Relaxed crystal structures

Cd5Al2Te8 (I-4m2), relaxed in r2SCAN+rVV10:
{"group": "I-4m2", "cell": {"a": 8.982, "c": 12.378}, "sites": [["Cd", "2a", 0, 0, 0], ["Cd", "8h", 0.2323, 0.7323, 0.25], ["Al", "4f", 0, 0.5, 0.0069], ["Te", "8i", 0.2408, 0, 0.6022], ["Te", "8i", 0.2622, 0, 0.1246]]}

Cd6SiTe8 (F-43m), relaxed in r2SCAN+rVV10:
{"group": "F-43m", "cell": {"a": 12.626}, "sites": [["Si", "4a", 0, 0, 0], ["Cd", "24g", 0.0279, 0.25, 0.25], ["Te", "16e", 0.3927, 0.3927, 0.3927], ["Te", "16e", 0.8831, 0.8831, 0.8831]]}

LiCd2GaTe4 (I-4), relaxed in r2SCAN+rVV10:
{"group": "I-4", "cell": {"a": 6.326, "c": 12.698}, "sites": [["Li", "2a", 0, 0, 0], ["Cd", "2b", 0, 0, 0.5], ["Cd", "2c", 0, 0.5, 0.25], ["Ga", "2d", 0, 0.5, 0.75], ["Te", "8g", 0.2563, 0.2274, 0.1266]]}
